Relaxed point defects in InAl3Sb3As (Pmc21)

Each is one defect in a periodic cell, named by the atoms that it adds and removes. Nearby atoms may have rearranged, and its site needn't be the most stable one. Unless it was free, the lattice is the bulk crystal's, which may come from another functional.

One interstitial H atom (Al24As8HIn8Sb24, charge +1), loosely relaxed in r2SCAN:
65
Lattice="-8.6476 0 7.1165 8.6476 0 7.1165 0 15.0475 0" pbc="T T T"
Sb 2.006 14.088 2.444
Sb 0.005 9.738 2.548
Sb -2.009 13.924 2.537
As -2.179 6.337 2.57
As 2.162 6.306 2.574
Sb -0.075 2.77 2.68
Al -0.023 5.315 3.414
Al -2.175 1.373 3.463
Al 2.089 1.516 3.472
In 0.079 12.343 3.543
Al -2.179 8.592 3.599
Al 2.149 8.556 3.618
Sb -2.187 1.135 6.081
Sb 6.454 1.135 6.098
Sb -6.525 1.168 6.062
Sb 2.127 1.166 6.077
Sb -4.331 5.287 6.12
Sb -0.013 5.3 6.122
Sb 4.318 5.286 6.12
As -6.49 8.738 6.13
As 2.158 8.744 6.141
As -2.167 8.751 6.129
As 6.471 8.753 6.132
Sb -4.352 12.376 6.264
Sb -0.01 12.352 6.307
Sb 4.303 12.377 6.308
Al -4.331 9.795 6.934
Al -6.534 13.719 6.928
In -4.349 2.611 7.002
In -0.042 2.627 7.014
In 4.297 2.617 7.022
Al -0.004 9.769 6.985
Al 4.315 9.784 6.987
Al -2.189 13.698 7.004
Al 2.131 13.735 7.006
Al 6.496 13.698 7.027
Al -6.492 6.471 7.156
Al -2.175 6.482 7.157
Al 2.158 6.471 7.159
Al 6.474 6.483 7.154
Sb -2.049 13.96 9.626
Sb 2.254 13.966 9.63
As -2.168 6.312 9.688
As 2.164 6.314 9.689
Sb -4.342 9.726 9.65
Sb -0.002 9.763 9.687
Sb 4.319 9.804 9.695
Sb -4.338 2.701 9.793
Sb -0.033 2.714 9.8
Sb 4.315 2.7 9.806
H -4.966 13.797 9.877
Al -4.326 5.266 10.529
Al -0.003 5.281 10.525
Al 4.324 5.272 10.526
In 0.118 12.445 10.545
Al -2.184 1.393 10.601
Al 2.137 1.41 10.56
In 4.42 12.489 10.576
Al -2.163 8.566 10.721
Al 2.164 8.578 10.716
In -3.956 12.262 10.696
Sb -0.012 5.299 13.233
Sb -0.025 12.349 13.335
In -0.039 2.629 14.126
Al -0.002 9.785 14.066

One interstitial H atom (Al24As8HIn8Sb24, charge -1), loosely relaxed in r2SCAN:
65
Lattice="-8.6476 0 7.1165 8.6476 0 7.1165 0 15.0475 0" pbc="T T T"
Sb 2.147 13.941 2.501
As -2.138 6.311 2.555
As 2.184 6.338 2.609
Sb -0.002 9.775 2.561
Sb -2.188 13.921 2.556
Sb -0.007 2.7 2.668
Al 2.152 1.378 3.444
Al 0.021 5.266 3.404
Al -2.162 1.373 3.463
In -0.001 12.457 3.452
Al -2.168 8.574 3.59
Al 2.168 8.597 3.639
As -6.621 8.809 6.023
Sb -6.499 1.071 6.09
Sb -2.162 1.08 6.086
Sb 2.16 1.095 6.071
Sb 6.511 1.138 6.077
Sb -4.253 5.183 6.059
Sb 0.058 5.235 6.117
Sb 4.381 5.266 6.134
As -2.153 8.679 6.119
As 6.451 8.718 6.135
As 2.139 8.734 6.165
Sb -0.012 12.346 6.246
Sb -4.331 12.13 6.338
Sb 4.322 12.361 6.278
In -4.334 2.54 7.005
In 0.003 2.564 7.027
In 4.324 2.577 6.989
Al -0.038 9.774 6.959
Al 4.308 9.777 6.972
Al -6.436 13.605 6.993
Al -2.231 13.614 6.989
Al 2.15 13.662 7.041
Al 6.475 13.707 7.046
Al -2.128 6.411 7.127
Al 6.582 6.434 7.133
Al -4.407 9.347 7.132
Al 2.199 6.453 7.156
Al -6.108 6.711 7.236
H -4.66 7.718 7.689
Sb -2.166 13.949 9.616
As -2.147 6.318 9.686
As 2.174 6.312 9.681
Sb -0.037 9.795 9.66
Sb 4.321 9.789 9.676
Sb 2.163 13.914 9.667
Sb -4.327 2.711 9.801
Sb 0.006 2.716 9.821
Sb 4.319 2.68 9.781
Sb -4.339 9.855 9.777
Al -4.305 5.286 10.538
Al 4.347 5.252 10.486
Al -2.161 1.382 10.566
Al 2.16 1.365 10.586
Al 0.015 5.287 10.588
In -4.331 12.531 10.613
In -0.027 12.464 10.587
Al -2.185 8.589 10.718
Al 2.133 8.602 10.653
In 4.312 12.444 10.679
Sb 0.204 5.359 13.3
Sb -0.032 12.367 13.381
In 0.022 2.66 14.095
Al -0.068 9.793 14.071

One interstitial H atom (Al24As8HIn8Sb24, atomic moments summing to 0.4 μB), loosely relaxed in r2SCAN:
65
Lattice="-8.6476 0 7.1165 8.6476 0 7.1165 0 15.0475 0" pbc="T T T"
Sb 1.572 14.296 2.276
As 2.175 6.331 2.581
As -2.154 6.36 2.577
Sb 0.036 9.798 2.56
Sb -2.265 13.934 2.56
Sb -0.01 2.783 2.694
H 2.952 13.176 3.008
Al -2.141 1.393 3.439
Al -0.005 5.328 3.412
Al 2.172 1.513 3.469
In -0.114 12.445 3.497
Al -2.134 8.62 3.601
Al 2.192 8.593 3.61
Sb -6.442 1.182 6.022
Sb -2.127 1.147 6.06
Sb 2.206 1.135 6.072
Sb 6.533 1.127 6.101
Sb -4.295 5.293 6.125
Sb 0.029 5.291 6.12
Sb 4.351 5.292 6.117
As -6.46 8.743 6.141
As -2.127 8.748 6.134
As 6.516 8.747 6.147
As 2.193 8.751 6.144
Sb -4.314 12.362 6.295
Sb 0.037 12.366 6.275
Sb 4.389 12.354 6.312
Al -6.493 13.738 6.912
In -4.28 2.615 7.008
In 0.037 2.607 6.994
In 4.369 2.614 6.997
Al -4.29 9.777 6.967
Al 0.029 9.788 6.98
Al 4.354 9.788 6.996
Al -2.139 13.705 6.99
Al 2.211 13.692 7.004
Al 6.543 13.693 7.065
Al -6.466 6.476 7.162
Al -2.13 6.48 7.161
Al 2.19 6.479 7.162
Al 6.514 6.479 7.159
Sb 2.096 13.946 9.627
Sb -2.258 13.988 9.6
As -2.115 6.303 9.694
As 2.182 6.335 9.698
Sb -4.254 9.675 9.666
Sb 0.022 9.8 9.686
Sb 4.34 9.802 9.705
Sb -4.275 2.74 9.8
Sb 0.02 2.706 9.785
Sb 4.356 2.734 9.783
Al 2.193 1.402 10.519
Al -4.296 5.3 10.523
Al 0.037 5.262 10.529
Al 4.343 5.295 10.529
In -0.106 12.496 10.526
Al -2.135 1.397 10.599
In 4.221 12.469 10.612
Al -2.097 8.55 10.733
Al 2.185 8.602 10.725
In -4.169 12.279 10.654
Sb 0.024 5.281 13.24
Sb 0.011 12.361 13.314
In 0.046 2.605 14.14
Al 0.03 9.804 14.079
